Relaxed point defects in Tc6W2ZnSi15 (I4mm)

Each is one defect in a periodic cell, named by the atoms that it adds and removes. Nearby atoms may have rearranged, and its site needn't be the most stable one. Unless it was free, the lattice is the bulk crystal's, which may come from another functional.

One interstitial H atom (HSi30Tc12W4Zn2), relaxed in r2SCAN with the lattice free:
49
Lattice="3.1871 -3.1849 -7.7597 0 0 -15.5194 6.3773 6.3727 -15.5194" pbc="T T T"
W 6.415 3.161 -31.07
Si 7.968 4.782 -29.77
Si 6.398 3.187 -28.496
H 6.398 1.538 -27.448
Tc 4.786 4.602 -27.161
Tc 8.001 4.6 -27.162
Si 6.397 3.131 -25.886
Si 4.759 -1.559 -24.605
Si 4.784 1.567 -24.619
Si 4.828 4.745 -24.611
Si 7.971 4.762 -24.612
W 6.412 3.158 -23.317
Si 4.74 -1.581 -21.999
Si 4.813 1.614 -22.014
Si 4.827 4.726 -22.005
Si 3.196 0.095 -20.707
Zn 3.205 3.104 -20.734
Si 6.505 3.174 -20.698
Tc 1.633 -1.42 -19.402
Tc 4.768 -1.416 -19.403
Tc 4.944 1.59 -19.398
Tc 5.006 4.763 -19.408
Si 3.204 3.154 -18.237
Si 6.499 3.175 -18.152
Si 3.197 0.092 -18.144
Si 1.633 -1.582 -16.854
Si 4.755 -1.565 -16.854
Si 4.83 4.738 -16.858
Si 4.821 1.607 -16.846
W 3.183 0.021 -15.556
Tc 3.207 3.183 -15.544
Si 4.765 -1.554 -14.254
Si 4.833 4.766 -14.251
Si 4.787 1.554 -14.242
Si 3.188 3.181 -12.972
Zn 0.016 -0.011 -12.941
Si 3.088 0.001 -12.937
Tc 4.65 -1.592 -11.639
Tc 4.589 1.58 -11.648
Si 0.017 0 -10.505
Si 3.094 0.001 -10.392
Si 3.189 3.181 -10.376
Tc 3.205 3.186 -7.856
Tc 0.014 -0.003 -7.783
W 3.18 0.018 -7.796
Si 1.65 -1.597 -6.48
Si 0.031 -0.004 -5.214
Si 0.031 -0.004 -2.616
Tc 0.014 0 -0.1
